Relaxed structures: Pnma MoGe2(001) on Fm-3m SrS(100)

5 cells of MoGe2(001) on 6 of SrS(100), with [1-20] along [01-3]; the film is strained by +2.4% and −2.7% in the plane and +0.2% along its normal. The learned potential PET-MAD placed the film on the substrate, for up to three pairs of terminations. DFT then relaxed up to 6 Å on each side of the interface, with the rest of the substrate held and the rest of the film rigid, and the same atoms of each slab alone.

The interface (60 Ge, 30 Mo, 36 S and 36 Sr atoms), relaxed in r2SCAN+rVV10:
162
Lattice="4.2603 8.5205 0 -8.5205 8.5205 0 0 0 43.2" pbc="T T F"
S -4.257 4.264 6.749
S 0.004 4.264 6.749
S -8.517 8.524 6.749
S -4.257 8.524 6.749
S 0.004 8.524 6.749
S -4.257 12.784 6.749
Sr -2.126 2.133 6.795
Sr -6.387 6.393 6.795
Sr -2.126 6.393 6.795
Sr 2.134 6.393 6.795
Sr -6.387 10.653 6.795
Sr -2.126 10.653 6.795
Sr -4.255 4.264 9.737
Sr 0.005 4.264 9.737
Sr -8.516 8.524 9.737
Sr -4.255 8.524 9.737
Sr 0.005 8.524 9.737
Sr -4.255 12.785 9.737
S -2.127 2.134 9.752
S -6.387 6.395 9.752
S -2.127 6.395 9.752
S 2.133 6.395 9.752
S -6.387 10.655 9.752
S -2.127 10.655 9.752
S 0 0 12.759
Sr -2.13 2.13 12.759
S -4.26 4.26 12.759
S 0 4.26 12.759
Sr -6.39 6.39 12.759
Sr -2.13 6.39 12.759
Sr 2.13 6.39 12.759
S -4.26 8.521 12.759
S 0 8.521 12.759
Sr -6.39 10.651 12.759
Sr -2.13 10.651 12.759
S -4.26 12.781 12.759
Sr 0 0 15.771
S -2.13 2.13 15.771
Sr -4.26 4.26 15.771
Sr 0 4.26 15.771
S -6.39 6.39 15.771
S -2.13 6.39 15.771
S 2.13 6.39 15.771
Sr -4.26 8.521 15.771
Sr 0 8.521 15.771
S -6.39 10.651 15.771
S -2.13 10.651 15.771
Sr -4.26 12.781 15.771
Sr 2.123 6.371 18.741
S -0.037 8.532 18.713
Sr 2.131 10.641 18.708
S -0.008 4.263 18.756
Sr -2.127 6.399 18.799
S -4.26 8.507 18.83
S 4.244 8.489 18.75
Sr -6.407 10.623 18.804
Sr -2.168 10.681 18.824
S -0.018 12.796 18.758
Sr -2.17 14.897 18.821
S -4.293 12.759 18.855
Sr -0.002 8.586 21.62
S 2.089 10.626 21.577
Sr -0.031 4.168 21.719
Sr -4.176 4.276 21.686
S 2.098 6.367 21.694
Sr 4.15 8.445 21.758
Sr -4.226 8.498 21.832
S -6.522 10.488 21.775
S -2.215 14.83 21.827
S -2.032 6.475 21.917
S -2.169 10.747 21.982
Sr -4.305 12.746 22.029
Ge 1.541 6.647 24.143
Mo -2.253 14.758 24.44
Mo -7.362 9.768 24.49
Ge 0.488 9.964 24.486
Mo -1.576 11.252 24.54
Ge -6.272 11.962 24.599
Ge -4.492 4.87 24.659
Mo -0.691 7.674 24.722
Ge -5.324 8.402 24.664
Ge -1.027 2.385 24.752
Mo 0.083 4.638 24.819
Ge -4.18 16.058 25.206
Mo 2.188 8.672 25.812
Mo -2.876 3.57 25.934
Mo -3.743 7.005 25.948
Mo -4.589 10.471 25.886
Mo -5.431 13.885 25.886
Ge -3.106 12.713 26.044
Ge -2.287 9.251 26.113
Ge -1.462 5.856 26.372
Ge -6.268 6.438 27.018
Ge -7.362 9.741 26.996
Ge 0.717 4.553 27.148
Ge -0.074 8.077 27.099
Ge -0.979 11.444 27.061
Ge 1.998 6.79 27.717
Ge -4.948 8.605 27.703
Ge 1.188 10.235 27.727
Ge -5.692 11.861 27.729
Ge -4.06 5.16 27.753
Ge -1.765 3.917 28.499
Ge -2.674 7.361 28.5
Ge 3.366 9.027 28.476
Ge -3.471 10.737 28.486
Ge -4.316 14.164 28.466
Mo -0.33 6.193 28.91
Mo -7.102 7.888 28.945
Mo -1.157 9.578 28.89
Mo -2.013 12.979 28.892
Mo 0.572 2.777 28.963
Mo -3.286 5.328 30.212
Mo 2.678 7.032 30.212
Mo -4.138 8.736 30.212
Mo 1.826 10.44 30.212
Mo -4.99 12.144 30.212
Ge 1.221 4.779 30.554
Ge -5.596 6.483 30.554
Ge 0.369 8.187 30.554
Ge -6.448 9.891 30.554
Ge -0.483 11.595 30.554
Ge -0.125 2.563 31.367
Ge -0.977 5.971 31.367
Ge -1.829 9.38 31.367
Ge -2.681 12.788 31.367
Ge -3.533 16.196 31.367
Ge -2.196 3.814 32.014
Ge -3.048 7.223 32.014
Ge 2.916 8.927 32.014
Ge -3.9 10.631 32.014
Ge -4.752 14.039 32.014
Ge -4.388 5.015 32.854
Ge 1.576 6.719 32.854
Ge -5.24 8.423 32.854
Ge 0.725 10.127 32.854
Ge -6.092 11.831 32.854
Mo 0.11 4.462 33.204
Mo -0.742 7.87 33.204
Mo -7.558 9.574 33.204
Mo -1.594 11.278 33.204
Mo -2.446 14.686 33.204
Mo -2.911 3.606 34.45
Mo -3.763 7.014 34.45
Mo 2.201 8.718 34.45
Mo -4.615 10.422 34.45
Mo -5.467 13.83 34.45
Ge -0.682 2.396 34.7
Ge -1.534 5.804 34.7
Ge -2.386 9.212 34.7
Ge -3.238 12.62 34.7
Ge -4.09 16.029 34.7
Ge 0.817 4.736 35.743
Ge -5.999 6.44 35.743
Ge -0.035 8.144 35.743
Ge -6.851 9.848 35.743
Ge -0.887 11.552 35.743
Ge -3.973 5.143 36.5
Ge 1.992 6.847 36.5
Ge -4.825 8.551 36.5
Ge 1.139 10.255 36.5
Ge -5.677 11.959 36.5

The strained slab of Pnma MoGe2(001) alone (60 Ge and 30 Mo atoms), relaxed in r2SCAN+rVV10:
90
Lattice="4.2603 8.5205 0 -8.5205 8.5205 0 0 0 25.6" pbc="T T F"
Ge -4.625 4.977 6.822
Ge 1.47 6.651 6.76
Ge -5.424 8.336 6.763
Ge 0.435 10.057 6.844
Ge -6.349 11.761 6.903
Mo -0.687 7.844 7.047
Mo 0.098 4.565 7.059
Mo -7.549 9.553 7.059
Mo -1.646 11.35 7.052
Mo -2.461 14.764 7.116
Ge -1.097 2.336 7.276
Ge -2.803 9.114 7.265
Mo -3.013 3.614 8.235
Mo 2.133 8.674 8.235
Mo -3.83 6.969 8.251
Mo -4.689 10.439 8.254
Mo -5.533 13.822 8.293
Ge -1.507 5.859 8.604
Ge -3.221 12.691 8.589
Ge -4.076 16.084 8.604
Ge 0.586 4.522 9.466
Ge -6.111 6.381 9.504
Ge -0.335 8.158 9.452
Ge -7.165 9.848 9.456
Ge -1.124 11.32 9.453
Ge -4.06 5.048 10.126
Ge 1.825 6.797 10.089
Ge -4.928 8.585 10.077
Ge 1.109 10.237 10.085
Ge -5.747 11.935 10.135
Ge -2.715 7.355 10.846
Ge -1.814 3.899 10.859
Ge 3.267 9.035 10.858
Ge -3.518 10.714 10.853
Ge -4.43 14.159 10.885
Mo 0.498 2.772 11.344
Mo -0.396 6.171 11.284
Mo -7.21 7.868 11.282
Mo -1.21 9.589 11.335
Mo -2.096 12.99 11.28
Mo -3.359 5.32 12.594
Mo 2.605 7.024 12.594
Mo -4.211 8.728 12.594
Mo 1.753 10.432 12.594
Mo -5.063 12.136 12.594
Ge 1.148 4.771 12.937
Ge -5.669 6.475 12.937
Ge 0.296 8.179 12.937
Ge -6.521 9.883 12.937
Ge -0.556 11.587 12.937
Ge -0.198 2.555 13.749
Ge -1.05 5.963 13.749
Ge -1.902 9.371 13.749
Ge -2.754 12.78 13.749
Ge -3.606 16.188 13.749
Ge -2.269 3.806 14.396
Ge -3.121 7.214 14.396
Ge 2.843 8.918 14.396
Ge -3.973 10.623 14.396
Ge -4.825 14.031 14.396
Ge -4.461 5.007 15.237
Ge 1.504 6.711 15.237
Ge -5.313 8.415 15.237
Ge 0.651 10.119 15.237
Ge -6.165 11.823 15.237
Mo 0.037 4.453 15.586
Mo -0.815 7.862 15.586
Mo -7.631 9.566 15.586
Mo -1.667 11.27 15.586
Mo -2.519 14.678 15.586
Mo -2.984 3.598 16.833
Mo -3.836 7.006 16.833
Mo 2.128 8.71 16.833
Mo -4.688 10.414 16.833
Mo -5.54 13.822 16.833
Ge -0.755 2.388 17.083
Ge -1.607 5.796 17.083
Ge -2.459 9.204 17.083
Ge -3.311 12.612 17.083
Ge -4.163 16.02 17.083
Ge 0.744 4.728 18.125
Ge -6.072 6.432 18.125
Ge -0.108 8.136 18.125
Ge -6.924 9.84 18.125
Ge -0.96 11.544 18.125
Ge -4.046 5.135 18.882
Ge 1.919 6.839 18.882
Ge -4.898 8.543 18.882
Ge 1.067 10.247 18.882
Ge -5.75 11.951 18.882

The interface (60 Ge, 30 Mo, 36 S and 36 Sr atoms), relaxed in r2SCAN+rVV10:
162
Lattice="4.2603 8.5205 0 -8.5205 8.5205 0 0 0 43.2" pbc="T T F"
S -4.257 4.264 6.732
S 0.004 4.264 6.732
S -8.517 8.524 6.732
S -4.257 8.524 6.732
S 0.004 8.524 6.732
S -4.257 12.784 6.732
Sr -2.126 2.133 6.778
Sr -6.387 6.393 6.778
Sr -2.126 6.393 6.778
Sr 2.134 6.393 6.778
Sr -6.387 10.653 6.778
Sr -2.126 10.653 6.778
S -2.127 2.134 9.736
Sr -4.255 4.264 9.72
Sr 0.005 4.264 9.72
S -6.387 6.395 9.736
S -2.127 6.395 9.736
S 2.133 6.395 9.736
Sr -8.516 8.524 9.72
Sr -4.255 8.524 9.72
Sr 0.005 8.524 9.72
S -6.387 10.655 9.736
S -2.127 10.655 9.736
Sr -4.255 12.785 9.72
S 0 0 12.742
Sr -2.13 2.13 12.742
S -4.26 4.26 12.742
S 0 4.26 12.742
Sr -6.39 6.39 12.742
Sr -2.13 6.39 12.742
Sr 2.13 6.39 12.742
S -4.26 8.521 12.742
S 0 8.521 12.742
Sr -6.39 10.651 12.742
Sr -2.13 10.651 12.742
S -4.26 12.781 12.742
Sr 0 0 15.755
S -2.13 2.13 15.755
Sr -4.26 4.26 15.755
Sr 0 4.26 15.755
S -6.39 6.39 15.755
S -2.13 6.39 15.755
S 2.13 6.39 15.755
Sr -4.26 8.521 15.755
Sr 0 8.521 15.755
S -6.39 10.651 15.755
S -2.13 10.651 15.755
Sr -4.26 12.781 15.755
S -0.014 4.268 18.724
Sr 2.128 6.387 18.724
Sr -6.366 10.633 18.721
Sr 2.11 10.639 18.741
Sr -2.11 14.881 18.748
S -4.248 17.026 18.652
Sr -2.112 6.385 18.772
S -4.197 8.5 18.834
Sr -2.103 10.616 18.767
S -4.217 12.727 18.757
S -0.031 8.505 18.853
S 0.01 12.766 18.858
Sr -0.007 0.02 21.555
S -2.11 2.19 21.615
S 2.15 6.371 21.605
S -6.39 10.621 21.616
S -2.108 14.849 21.622
Sr 0.114 4.207 21.688
Sr -4.362 12.8 21.777
Sr -4.455 8.484 21.919
Sr -0.003 12.766 22.005
S -1.96 6.395 22.188
Sr 0.297 8.512 22.161
S -2.076 10.411 22.267
Ge -0.508 2.988 24.531
Ge -1.958 6.309 24.519
Ge -2.365 9.93 24.538
Ge -3.016 13.271 24.523
Ge -3.924 16.574 24.529
Ge -3.02 4.031 25.072
Ge -3.989 7.729 25.068
Ge 2.115 9.234 25.062
Ge -4.607 11.143 25.06
Ge -5.457 14.396 25.131
Ge 0.758 7.039 26.126
Ge -5.306 5.309 26.249
Ge -0.126 10.414 26.16
Ge 1.463 3.609 26.258
Mo -1.596 8.196 26.349
Ge -6.249 8.703 26.293
Mo -0.774 4.819 26.405
Mo 0.049 1.372 26.453
Mo -2.426 11.635 26.491
Mo -3.312 15.003 26.505
Mo -5.346 10.79 27.633
Mo -3.636 3.965 27.674
Mo 2.317 5.659 27.706
Mo -4.492 7.401 27.664
Mo 1.473 9.048 27.698
Ge -1.372 2.806 28.111
Ge -2.212 6.217 28.079
Ge 3.741 7.89 28.144
Ge -3.045 9.607 28.08
Ge -3.915 13.012 28.144
Ge -0.009 5.012 28.87
Ge -0.851 8.408 28.851
Ge -7.673 10.12 28.879
Ge -1.682 11.827 28.906
Ge -2.539 15.237 28.91
Ge -4.746 5.466 29.515
Ge 1.194 7.155 29.529
Ge -5.605 8.879 29.511
Ge 0.355 10.559 29.517
Ge -6.469 12.266 29.516
Ge -2.565 4.259 30.342
Ge -3.417 7.668 30.342
Ge 2.547 9.372 30.342
Ge -4.269 11.076 30.342
Ge -5.121 14.484 30.342
Mo -0.257 3.103 30.684
Mo -1.109 6.512 30.684
Mo -7.925 8.216 30.684
Mo -1.961 9.92 30.684
Mo -2.813 13.328 30.684
Mo -4.102 5.657 31.972
Mo 1.862 7.361 31.972
Mo -4.954 9.065 31.972
Mo 1.01 10.769 31.972
Mo -5.806 12.473 31.972
Ge 0.388 5.105 32.427
Ge -6.429 6.809 32.427
Ge -0.464 8.513 32.427
Ge -7.281 10.217 32.427
Ge -1.316 11.921 32.427
Ge -1 2.88 33.176
Ge -1.852 6.288 33.176
Ge -2.704 9.696 33.176
Ge -3.556 13.104 33.176
Ge -4.408 16.512 33.176
Ge -3.135 4.117 33.861
Ge 2.829 5.822 33.861
Ge -3.987 7.526 33.861
Ge 1.977 9.23 33.861
Ge -4.839 10.934 33.861
Mo 0.115 1.371 34.991
Mo -0.737 4.779 34.991
Mo -1.589 8.188 34.991
Mo -2.441 11.596 34.991
Mo -3.293 15.004 34.991
Ge 1.507 3.599 35.221
Ge 0.655 7.007 35.221
Ge -6.162 8.711 35.221
Ge -0.197 10.415 35.221
Ge -1.049 13.823 35.221
Mo -3.506 3.996 36.335
Mo 2.458 5.7 36.335
Mo -4.358 7.404 36.335
Mo 1.606 9.108 36.335
Mo -5.211 10.812 36.335
Ge -1.385 2.749 36.518
Ge -2.237 6.157 36.518
Ge 3.728 7.861 36.518
Ge -3.089 9.565 36.518
Ge -3.941 12.973 36.518

The strained slab of Pnma MoGe2(001) alone (60 Ge and 30 Mo atoms), relaxed in r2SCAN+rVV10:
90
Lattice="4.2603 8.5205 0 -8.5205 8.5205 0 0 0 25.6" pbc="T T F"
Ge -2.184 13.41 6.507
Ge -1.488 6.381 6.568
Ge -2.007 9.862 6.65
Ge -0.363 3.008 6.791
Ge 2.072 9.762 7.235
Ge -4.478 13.046 7.443
Ge -2.645 4.239 7.477
Ge -3.562 7.603 7.518
Ge -4.34 10.536 7.516
Ge 3.088 7.566 7.772
Ge -5.153 5.329 8.481
Ge 0.715 6.981 8.51
Ge -6.139 8.619 8.537
Ge -0.162 10.394 8.586
Ge 1.527 3.51 8.676
Mo 0.108 1.276 8.823
Mo -1.49 8.181 8.842
Mo -2.405 11.642 8.81
Mo -3.32 14.963 8.795
Mo -0.593 4.826 8.851
Mo -3.568 3.951 10.018
Mo 2.376 5.624 10.04
Mo -4.438 7.337 10.02
Mo 1.549 9.039 10.028
Mo -5.294 10.669 10.034
Ge -1.292 2.77 10.457
Ge -2.13 6.186 10.471
Ge 3.819 7.854 10.547
Ge -2.982 9.579 10.471
Ge -3.865 12.99 10.496
Ge -7.614 10.083 11.243
Ge -1.629 11.792 11.239
Ge -2.483 15.178 11.229
Ge 0.075 4.972 11.281
Ge -0.768 8.388 11.267
Ge -4.681 5.419 11.872
Ge 1.277 7.119 11.878
Ge -5.548 8.818 11.879
Ge 0.429 10.544 11.868
Ge -6.385 12.225 11.88
Ge -2.499 4.222 12.705
Ge -3.351 7.63 12.705
Ge 2.613 9.334 12.705
Ge -4.203 11.038 12.705
Ge -5.055 14.447 12.705
Mo -0.191 3.066 13.047
Mo -1.043 6.474 13.047
Mo -7.859 8.178 13.047
Mo -1.895 9.883 13.047
Mo -2.747 13.291 13.047
Mo -4.036 5.62 14.335
Mo 1.928 7.324 14.335
Mo -4.888 9.028 14.335
Mo 1.076 10.732 14.335
Mo -5.74 12.436 14.335
Ge 0.454 5.067 14.791
Ge -6.363 6.771 14.791
Ge -0.398 8.476 14.791
Ge -7.215 10.18 14.791
Ge -1.25 11.884 14.791
Ge -0.934 2.842 15.539
Ge -1.786 6.25 15.539
Ge -2.638 9.659 15.539
Ge -3.49 13.067 15.539
Ge -4.342 16.475 15.539
Ge -3.069 4.08 16.225
Ge -3.921 7.488 16.225
Ge 2.043 9.193 16.225
Ge -4.773 10.897 16.225
Ge -5.625 14.305 16.225
Mo 0.181 1.334 17.354
Mo -0.671 4.742 17.354
Mo -1.523 8.15 17.354
Mo -2.375 11.558 17.354
Mo -3.227 14.967 17.354
Ge 1.573 3.561 17.584
Ge -5.244 5.266 17.584
Ge 0.721 6.97 17.584
Ge -6.096 8.674 17.584
Ge -0.131 10.378 17.584
Mo -3.44 3.959 18.698
Mo 2.524 5.663 18.698
Mo -4.292 7.367 18.698
Mo 1.672 9.071 18.698
Mo -5.144 10.775 18.698
Ge -1.319 2.711 18.882
Ge -2.171 6.12 18.882
Ge 3.794 7.824 18.882
Ge -3.023 9.528 18.882
Ge -3.875 12.936 18.882
